Relaxed structures: I-42d AgAlSe2(101) on P63/mmc MoTe2(0001)

3 cells of AgAlSe2(101) on 11 of MoTe2(0001), with [010] along [1-100]; the film is strained by +4.8% and +2.8% in the plane and −3.6% along its normal. The learned potential PET-MAD placed the film on the substrate, for up to three pairs of terminations. DFT then relaxed up to 6 Å on each side of the interface, with the rest of the substrate held and the rest of the film rigid, and the same atoms of each slab alone.

The interface (24 Ag, 24 Al, 44 Mo, 48 Se and 88 Te atoms), relaxed in r2SCAN+rVV10:
228
Lattice="0 6.1415 0 -19.502 -3.0708 0 0 0 60.48" pbc="T T F"
Te -17.734 -2.047 6.936
Te -14.188 -2.047 6.936
Te -15.961 1.024 6.936
Te -12.415 1.024 6.936
Te -8.87 1.024 6.936
Te -5.324 1.024 6.936
Te -1.778 1.024 6.936
Te -10.642 4.094 6.936
Te -7.097 4.094 6.936
Te -3.551 4.094 6.936
Te -0.005 4.094 6.936
Mo -15.963 -1.023 8.725
Mo -12.417 -1.023 8.725
Mo -8.871 -1.023 8.725
Mo -17.736 2.048 8.725
Mo -14.19 2.048 8.725
Mo -10.644 2.048 8.725
Mo -7.099 2.048 8.725
Mo -3.553 2.048 8.725
Mo -0.007 2.048 8.725
Mo -5.326 5.119 8.725
Mo -1.78 5.119 8.725
Te -17.735 -2.047 10.519
Te -14.189 -2.047 10.519
Te -15.962 1.024 10.519
Te -12.416 1.024 10.519
Te -8.87 1.023 10.519
Te -5.325 1.024 10.519
Te -1.779 1.024 10.519
Te -10.643 4.094 10.519
Te -7.098 4.094 10.519
Te -3.552 4.094 10.519
Te -0.006 4.094 10.519
Te -15.956 -1.024 13.997
Te -12.41 -1.024 13.997
Te -8.865 -1.024 13.997
Te -17.729 2.047 13.997
Te -14.183 2.047 13.997
Te -10.637 2.047 13.997
Te -7.092 2.047 13.997
Te -3.546 2.047 13.997
Te 0 2.047 13.997
Te -5.319 5.118 13.997
Te -1.773 5.118 13.997
Mo -17.729 -2.047 15.792
Mo -14.183 -2.047 15.792
Mo -15.956 1.024 15.792
Mo -12.41 1.024 15.792
Mo -8.865 1.024 15.792
Mo -5.319 1.024 15.792
Mo -1.773 1.024 15.792
Mo -10.637 4.094 15.792
Mo -7.092 4.094 15.792
Mo -3.546 4.094 15.792
Mo 0 4.094 15.792
Te -15.956 -1.024 17.588
Te -12.41 -1.024 17.588
Te -8.865 -1.024 17.588
Te -17.729 2.047 17.588
Te -14.183 2.047 17.588
Te -10.637 2.047 17.588
Te -7.092 2.047 17.588
Te -3.546 2.047 17.588
Te 0 2.047 17.588
Te -5.319 5.118 17.588
Te -1.773 5.118 17.588
Te -17.729 -2.047 21.117
Te -14.183 -2.047 21.117
Te -15.956 1.024 21.117
Te -12.41 1.024 21.117
Te -8.865 1.024 21.117
Te -5.319 1.024 21.117
Te -1.773 1.024 21.117
Te -10.637 4.094 21.117
Te -7.092 4.094 21.117
Te -3.546 4.094 21.117
Te 0 4.094 21.117
Mo -15.956 -1.024 22.912
Mo -12.41 -1.024 22.912
Mo -8.865 -1.024 22.912
Mo -17.729 2.047 22.912
Mo -14.183 2.047 22.912
Mo -10.637 2.047 22.912
Mo -7.092 2.047 22.912
Mo -3.546 2.047 22.912
Mo 0 2.047 22.912
Mo -5.319 5.118 22.912
Mo -1.773 5.118 22.912
Te -17.729 -2.047 24.707
Te -14.183 -2.047 24.707
Te -15.956 1.024 24.707
Te -12.41 1.024 24.707
Te -8.865 1.024 24.707
Te -5.319 1.024 24.707
Te -1.773 1.024 24.707
Te -10.637 4.094 24.707
Te -7.092 4.094 24.707
Te -3.546 4.094 24.707
Te 0 4.094 24.707
Te -15.941 -1.013 28.178
Te -12.392 -1.038 28.168
Te -8.856 -1.032 28.182
Te -14.183 2.037 28.161
Te -10.626 2.042 28.184
Te -17.724 2.059 28.189
Te -7.073 2.051 28.186
Te -3.538 2.067 28.207
Te -0.005 2.072 28.181
Te -5.32 5.14 28.195
Te -1.761 5.148 28.195
Mo -14.16 -2.068 29.956
Mo -17.731 -2.015 29.959
Mo -19.498 1.033 29.987
Mo -15.939 1.034 29.981
Mo -12.423 1.008 29.954
Mo -8.841 1.016 29.968
Mo -5.316 1.041 30.003
Mo -1.753 1.047 30
Mo -10.628 4.095 29.983
Mo -7.092 4.089 29.982
Mo -3.539 4.133 29.976
Te -15.921 -1.045 31.739
Te -10.639 2.01 31.73
Te -17.72 2.095 31.738
Te -19.481 -1.004 31.796
Te -12.412 -1.026 31.762
Te -8.857 -1.017 31.775
Te -14.167 2.044 31.779
Te -7.099 2.05 31.798
Te -3.531 2.103 31.76
Te -5.331 5.118 31.773
Te -1.764 5.13 31.786
Ag -2.578 4.811 34.681
Ag -15.777 -1.409 34.845
Se -4.186 0.62 34.786
Se -17.199 0.657 34.805
Se -10.629 3.767 34.771
Ag -9.169 1.765 34.967
Ag -12.004 2.019 36.045
Ag -18.552 -1.1 36.072
Ag -5.451 5.001 36.087
Se -8.026 0 36.333
Se -14.562 3.084 36.322
Se -1.573 3.106 36.302
Al -9.966 -1.431 36.797
Al -16.473 1.604 36.802
Al -3.464 1.603 36.773
Se -11.975 -0.165 37.413
Se -18.466 2.883 37.444
Se -5.45 2.866 37.46
Al -13.974 -1.41 38.008
Al -7.474 1.659 38.011
Al -0.974 4.725 38.005
Se -2.756 0.12 38.547
Se -15.769 0.107 38.563
Se -9.272 3.188 38.551
Ag -17.922 -1.339 39.195
Ag -11.417 1.731 39.191
Ag -4.901 4.816 39.196
Se -6.837 0.364 39.929
Se -13.337 3.434 39.929
Se -0.336 3.434 39.929
Ag -8.836 -1.297 40.609
Ag -15.336 1.773 40.609
Ag -2.335 1.773 40.609
Se -10.982 0.144 41.347
Se -17.482 3.215 41.347
Se -4.481 3.215 41.347
Al -12.831 -1.358 41.846
Al -19.332 1.713 41.846
Al -6.331 1.713 41.846
Se -14.836 -0.121 42.452
Se -1.835 -0.121 42.452
Se -8.336 2.95 42.452
Al -16.843 -1.358 43.059
Al -10.342 1.713 43.059
Al -3.841 4.784 43.059
Se -18.698 0.138 43.555
Se -5.697 0.138 43.555
Se -12.198 3.208 43.555
Ag -14.353 1.779 44.288
Ag -1.351 1.779 44.288
Ag -7.852 4.849 44.288
Se -9.852 0.364 44.979
Se -16.353 3.434 44.979
Se -3.351 3.434 44.979
Ag -11.851 -1.297 45.659
Ag -18.352 1.773 45.659
Ag -5.35 1.773 45.659
Se -13.997 0.144 46.397
Se -0.996 0.144 46.397
Se -7.496 3.215 46.397
Al -15.847 -1.358 46.896
Al -9.346 1.713 46.896
Al -2.845 4.784 46.896
Se -17.852 -0.121 47.502
Se -4.851 -0.121 47.502
Se -11.351 2.95 47.502
Al -13.358 1.713 48.109
Al -0.356 1.713 48.109
Al -6.857 4.784 48.109
Se -8.712 0.138 48.605
Se -15.213 3.208 48.605
Se -2.212 3.208 48.605
Ag -10.803 -1.335 49.407
Ag -17.304 1.735 49.407
Ag -4.302 1.735 49.407
Se -19.281 -2.7 49.999
Se -12.78 0.37 49.999
Se -6.28 3.441 49.999
Ag -14.59 -1.442 50.767
Ag -8.089 1.628 50.767
Ag -1.589 4.699 50.767
Se -16.773 0.026 51.393
Se -3.771 0.026 51.393
Se -10.272 3.096 51.393
Al -18.743 -1.403 51.964
Al -12.243 1.668 51.964
Al -5.742 4.739 51.964
Al -9.808 -0.986 52.441
Al -16.309 2.085 52.441
Al -3.308 2.085 52.441
Se -7.631 -0.109 52.737
Se -14.132 2.961 52.737
Se -1.13 2.961 52.737
Se -11.495 0.113 53.572
Se -17.996 3.184 53.572
Se -4.994 3.184 53.572

The strained slab of I-42d AgAlSe2(101) alone (24 Ag, 24 Al and 48 Se atoms), relaxed in r2SCAN+rVV10:
96
Lattice="0 6.1415 0 -19.502 -3.0708 0 0 0 32" pbc="T T F"
Se -17.134 0.668 6.537
Se -4.133 0.669 6.537
Se -10.633 3.742 6.538
Ag -15.706 -1.246 7.119
Ag -9.21 1.824 7.118
Ag -2.707 4.895 7.12
Ag -18.508 -1.018 7.949
Ag -12.006 2.054 7.948
Ag -5.508 5.124 7.948
Se -8.053 -0.04 8.273
Se -14.552 3.031 8.274
Se -1.552 3.03 8.274
Al -10.022 -1.501 8.62
Al -16.523 1.569 8.617
Al -3.523 1.569 8.618
Se -11.995 -0.186 9.286
Se -18.497 2.884 9.287
Se -5.496 2.885 9.287
Al -14 -1.408 9.918
Al -7.5 1.662 9.917
Al -0.999 4.733 9.918
Se -15.811 0.112 10.444
Se -2.811 0.112 10.444
Se -9.311 3.183 10.444
Ag -17.931 -1.382 11.087
Ag -11.431 1.689 11.087
Ag -4.93 4.76 11.087
Se -6.834 0.353 11.82
Se -13.334 3.424 11.82
Se -0.333 3.424 11.82
Ag -8.833 -1.308 12.5
Ag -15.333 1.763 12.5
Ag -2.332 1.763 12.5
Se -10.978 0.134 13.238
Se -17.479 3.205 13.238
Se -4.478 3.205 13.238
Al -12.828 -1.368 13.737
Al -19.329 1.702 13.737
Al -6.327 1.702 13.737
Se -14.833 -0.132 14.343
Se -1.832 -0.132 14.343
Se -8.333 2.939 14.343
Al -16.84 -1.369 14.95
Al -10.339 1.702 14.95
Al -3.838 4.773 14.95
Se -18.695 0.127 15.446
Se -5.694 0.127 15.446
Se -12.194 3.198 15.446
Ag -14.349 1.768 16.179
Ag -1.348 1.768 16.179
Ag -7.849 4.839 16.179
Se -9.849 0.353 16.87
Se -16.35 3.424 16.87
Se -3.348 3.424 16.87
Ag -11.848 -1.308 17.55
Ag -18.349 1.763 17.55
Ag -5.347 1.763 17.55
Se -13.994 0.134 18.288
Se -0.993 0.134 18.288
Se -7.493 3.205 18.288
Al -15.844 -1.368 18.787
Al -9.343 1.702 18.787
Al -2.842 4.773 18.787
Se -17.849 -0.132 19.393
Se -4.847 -0.132 19.393
Se -11.348 2.939 19.393
Al -13.354 1.702 20
Al -0.353 1.702 20
Al -6.854 4.773 20
Se -8.709 0.127 20.496
Se -15.21 3.198 20.496
Se -2.209 3.198 20.496
Ag -10.8 -1.346 21.298
Ag -17.3 1.725 21.298
Ag -4.299 1.725 21.298
Se -19.278 -2.711 21.89
Se -12.777 0.36 21.89
Se -6.277 3.431 21.89
Ag -14.587 -1.453 22.658
Ag -8.086 1.618 22.658
Ag -1.586 4.689 22.658
Se -16.77 0.015 23.284
Se -3.768 0.015 23.284
Se -10.269 3.086 23.284
Al -18.74 -1.413 23.855
Al -12.24 1.657 23.855
Al -5.739 4.728 23.855
Al -9.805 -0.996 24.332
Al -16.306 2.074 24.332
Al -3.305 2.074 24.332
Se -7.628 -0.12 24.628
Se -14.129 2.951 24.628
Se -1.127 2.951 24.628
Se -11.492 0.103 25.463
Se -17.993 3.174 25.463
Se -4.991 3.174 25.463

The interface (24 Ag, 24 Al, 44 Mo, 48 Se and 88 Te atoms), relaxed in r2SCAN+rVV10:
228
Lattice="0 6.1415 0 -19.502 -3.0708 0 0 0 60.48" pbc="T T F"
Te -17.734 -2.047 6.84
Te -14.188 -2.047 6.84
Te -15.961 1.024 6.84
Te -12.415 1.024 6.84
Te -8.87 1.024 6.84
Te -5.324 1.024 6.84
Te -1.778 1.024 6.84
Te -10.642 4.094 6.84
Te -7.097 4.094 6.84
Te -3.551 4.094 6.84
Te -0.005 4.094 6.84
Mo -15.963 -1.023 8.63
Mo -12.417 -1.023 8.63
Mo -8.871 -1.023 8.63
Mo -17.736 2.048 8.63
Mo -14.19 2.048 8.63
Mo -10.644 2.048 8.63
Mo -7.099 2.048 8.63
Mo -3.553 2.048 8.63
Mo -0.007 2.048 8.63
Mo -5.326 5.119 8.63
Mo -1.78 5.119 8.63
Te -17.735 -2.047 10.424
Te -14.189 -2.047 10.424
Te -15.962 1.024 10.424
Te -12.416 1.024 10.424
Te -8.87 1.023 10.424
Te -5.325 1.024 10.424
Te -1.779 1.024 10.424
Te -10.643 4.094 10.424
Te -7.098 4.094 10.424
Te -3.552 4.094 10.424
Te -0.006 4.094 10.424
Te -15.956 -1.024 13.902
Te -12.41 -1.024 13.902
Te -8.865 -1.024 13.902
Te -17.729 2.047 13.902
Te -14.183 2.047 13.902
Te -10.637 2.047 13.902
Te -7.092 2.047 13.902
Te -3.546 2.047 13.902
Te 0 2.047 13.902
Te -5.319 5.118 13.902
Te -1.773 5.118 13.902
Mo -17.729 -2.047 15.697
Mo -14.183 -2.047 15.697
Mo -15.956 1.024 15.697
Mo -12.41 1.024 15.697
Mo -8.865 1.024 15.697
Mo -5.319 1.024 15.697
Mo -1.773 1.024 15.697
Mo -10.637 4.094 15.697
Mo -7.092 4.094 15.697
Mo -3.546 4.094 15.697
Mo 0 4.094 15.697
Te -15.956 -1.024 17.492
Te -12.41 -1.024 17.492
Te -8.865 -1.024 17.492
Te -17.729 2.047 17.492
Te -14.183 2.047 17.492
Te -10.637 2.047 17.492
Te -7.092 2.047 17.492
Te -3.546 2.047 17.492
Te 0 2.047 17.492
Te -5.319 5.118 17.492
Te -1.773 5.118 17.492
Te -17.729 -2.047 21.021
Te -14.183 -2.047 21.021
Te -15.956 1.024 21.021
Te -12.41 1.024 21.021
Te -8.865 1.024 21.021
Te -5.319 1.024 21.021
Te -1.773 1.024 21.021
Te -10.637 4.094 21.021
Te -7.092 4.094 21.021
Te -3.546 4.094 21.021
Te 0 4.094 21.021
Mo -15.956 -1.024 22.817
Mo -12.41 -1.024 22.817
Mo -8.865 -1.024 22.817
Mo -17.729 2.047 22.817
Mo -14.183 2.047 22.817
Mo -10.637 2.047 22.817
Mo -7.092 2.047 22.817
Mo -3.546 2.047 22.817
Mo 0 2.047 22.817
Mo -5.319 5.118 22.817
Mo -1.773 5.118 22.817
Te -17.729 -2.047 24.612
Te -14.183 -2.047 24.612
Te -15.956 1.024 24.612
Te -12.41 1.024 24.612
Te -8.865 1.024 24.612
Te -5.319 1.024 24.612
Te -1.773 1.024 24.612
Te -10.637 4.094 24.612
Te -7.092 4.094 24.612
Te -3.546 4.094 24.612
Te 0 4.094 24.612
Te -15.951 -1.052 28.074
Te -19.498 -1.039 28.07
Te -12.4 -1.044 28.099
Te -8.854 -1.031 28.102
Te -17.713 2.029 28.072
Te -14.166 2.015 28.081
Te -10.632 2.03 28.103
Te -7.095 2.054 28.1
Te -3.542 2.053 28.081
Te -5.319 5.122 28.099
Te -1.774 5.116 28.071
Mo -17.727 -2.065 29.87
Mo -14.191 -2.084 29.87
Mo -19.499 1.016 29.851
Mo -15.939 0.991 29.867
Mo -12.408 1.005 29.898
Mo -8.859 1.011 29.895
Mo -5.31 1.042 29.878
Mo -1.77 1.017 29.87
Mo -10.622 4.08 29.892
Mo -7.087 4.096 29.906
Mo -3.531 4.096 29.879
Te -17.718 2.012 31.64
Te 0 2.054 31.647
Te -15.958 -1.056 31.667
Te -12.424 -1.068 31.659
Te -8.86 -1.027 31.701
Te -14.19 2.021 31.683
Te -10.631 2.036 31.682
Te -7.088 2.038 31.686
Te -3.527 2.05 31.672
Te -5.296 5.147 31.657
Te -1.749 5.112 31.667
Se -11.959 0.549 34.823
Se -5.416 3.52 34.843
Se -18.416 -2.586 34.854
Se -15.841 0.322 35.549
Se -2.839 0.298 35.545
Se -9.321 3.369 35.539
Al -13.672 -0.554 35.907
Al -7.169 2.449 35.883
Al -0.672 5.556 35.894
Al -17.708 -0.958 36.4
Al -11.203 2.124 36.396
Al -4.704 5.151 36.388
Se -6.706 0.386 36.917
Se -13.201 3.513 36.916
Se -0.211 3.487 36.918
Ag -8.916 -1.07 37.52
Ag -15.389 2.021 37.52
Ag -2.409 2.003 37.516
Se -17.142 -2.265 38.337
Se -10.642 0.81 38.331
Se -4.146 3.866 38.341
Ag -12.634 -0.926 38.871
Ag -19.137 2.136 38.865
Ag -6.144 2.122 38.855
Se -14.699 0.585 39.714
Se -1.697 0.585 39.714
Se -8.198 3.656 39.714
Al -16.548 -0.917 40.213
Al -10.048 2.154 40.213
Al -3.547 5.225 40.213
Se -18.553 0.32 40.819
Se -5.552 0.32 40.819
Se -12.053 3.391 40.819
Al -7.559 -0.917 41.426
Al -14.059 2.154 41.426
Al -1.058 2.154 41.426
Se -15.915 -2.492 41.922
Se -9.414 0.579 41.922
Se -2.913 3.649 41.922
Ag -11.569 -0.851 42.655
Ag -18.07 2.22 42.655
Ag -5.068 2.22 42.655
Se -13.569 0.804 43.346
Se -0.568 0.804 43.346
Se -7.069 3.875 43.346
Ag -15.568 -0.856 44.025
Ag -9.068 2.214 44.025
Ag -2.567 5.285 44.025
Se -17.714 0.585 44.763
Se -4.713 0.585 44.763
Se -11.213 3.656 44.763
Al -6.562 -0.917 45.262
Al -13.063 2.154 45.262
Al -0.062 2.154 45.262
Se -8.568 0.32 45.869
Se -15.068 3.391 45.869
Se -2.067 3.391 45.869
Al -10.574 -0.917 46.476
Al -17.075 2.154 46.476
Al -4.073 2.154 46.476
Se -18.93 -2.492 46.972
Se -12.429 0.579 46.972
Se -5.929 3.649 46.972
Ag -14.584 -0.851 47.705
Ag -8.084 2.22 47.705
Ag -1.583 5.29 47.705
Se -16.585 0.805 48.395
Se -3.583 0.804 48.395
Se -10.084 3.875 48.395
Ag -18.584 -0.856 49.075
Ag -5.582 -0.856 49.075
Ag -12.083 2.214 49.075
Se -7.669 0.594 49.792
Se -14.17 3.665 49.792
Se -1.169 3.665 49.792
Al -9.482 -0.932 50.3
Al -15.983 2.139 50.3
Al -2.982 2.139 50.3
Se -17.991 -2.767 50.892
Se -11.49 0.304 50.892
Se -4.989 3.375 50.892
Al -13.447 -1.004 51.6
Al -6.946 2.066 51.6
Al -0.445 5.137 51.6
Se -15.425 0.446 51.952
Se -2.424 0.446 51.952
Se -8.924 3.517 51.952
Ag -17.974 -0.547 52.255
Ag -4.973 -0.547 52.255
Ag -11.474 2.524 52.255
Ag -7.76 -0.758 53.097
Ag -14.261 2.313 53.097
Ag -1.26 2.313 53.097
Se -12.824 -1.915 53.671
Se -19.325 1.156 53.671
Se -6.323 1.156 53.671

The strained slab of I-42d AgAlSe2(101) alone (24 Ag, 24 Al and 48 Se atoms), relaxed in r2SCAN+rVV10:
96
Lattice="0 6.1415 0 -19.502 -3.0708 0 0 0 32" pbc="T T F"
Se -18.446 -2.513 6.538
Se -11.944 0.555 6.543
Se -5.448 3.631 6.54
Se -15.804 0.328 7.368
Se -2.806 0.328 7.366
Se -9.306 3.4 7.367
Al -13.633 -0.548 7.67
Al -7.135 2.522 7.665
Al -0.633 5.593 7.662
Al -17.695 -0.963 8.146
Al -11.193 2.106 8.15
Al -4.694 5.179 8.149
Se -6.659 0.471 8.729
Se -13.161 3.538 8.723
Se -0.157 3.544 8.727
Ag -8.846 -1.005 9.333
Ag -15.351 2.064 9.335
Ag -2.342 2.064 9.331
Se -17.151 -2.257 10.111
Se -10.651 0.812 10.112
Se -4.147 3.883 10.111
Ag -12.638 -0.895 10.701
Ag -19.133 2.18 10.711
Ag -6.131 2.181 10.711
Se -14.722 0.586 11.504
Se -1.72 0.586 11.504
Se -8.221 3.657 11.504
Al -16.572 -0.916 12.003
Al -10.071 2.155 12.003
Al -3.57 5.225 12.003
Se -18.577 0.321 12.61
Se -5.575 0.321 12.61
Se -12.076 3.391 12.61
Al -7.582 -0.916 13.216
Al -14.082 2.154 13.216
Al -1.081 2.154 13.216
Se -15.938 -2.491 13.712
Se -9.437 0.579 13.712
Se -2.937 3.65 13.712
Ag -11.592 -0.851 14.445
Ag -18.093 2.22 14.445
Ag -5.091 2.22 14.445
Se -13.592 0.805 15.136
Se -0.591 0.805 15.136
Se -7.092 3.876 15.136
Ag -15.591 -0.856 15.816
Ag -9.091 2.215 15.816
Ag -2.59 5.286 15.816
Se -17.737 0.586 16.554
Se -4.736 0.586 16.554
Se -11.237 3.657 16.554
Al -6.586 -0.916 17.053
Al -13.086 2.155 17.053
Al -0.085 2.155 17.053
Se -8.591 0.321 17.66
Se -15.091 3.391 17.66
Se -2.09 3.391 17.66
Al -10.597 -0.916 18.266
Al -17.098 2.154 18.266
Al -4.096 2.154 18.266
Se -18.953 -2.491 18.762
Se -12.453 0.579 18.762
Se -5.952 3.65 18.762
Ag -14.608 -0.851 19.495
Ag -8.107 2.22 19.495
Ag -1.606 5.291 19.495
Se -16.608 0.805 20.186
Se -3.607 0.805 20.186
Se -10.107 3.876 20.186
Ag -18.607 -0.856 20.866
Ag -5.605 -0.856 20.866
Ag -12.106 2.215 20.866
Se -7.693 0.595 21.583
Se -14.193 3.665 21.583
Se -1.192 3.665 21.583
Al -9.506 -0.931 22.091
Al -16.006 2.14 22.091
Al -3.005 2.14 22.091
Se -18.014 -2.766 22.682
Se -11.513 0.305 22.682
Se -5.012 3.376 22.682
Al -13.47 -1.004 23.39
Al -6.969 2.067 23.39
Al -0.469 5.138 23.39
Se -15.448 0.447 23.743
Se -2.447 0.447 23.743
Se -8.947 3.517 23.743
Ag -17.997 -0.546 24.046
Ag -4.996 -0.546 24.046
Ag -11.497 2.524 24.046
Ag -7.784 -0.757 24.888
Ag -14.284 2.313 24.888
Ag -1.283 2.313 24.888
Se -12.847 -1.914 25.462
Se -19.348 1.157 25.462
Se -6.346 1.157 25.462
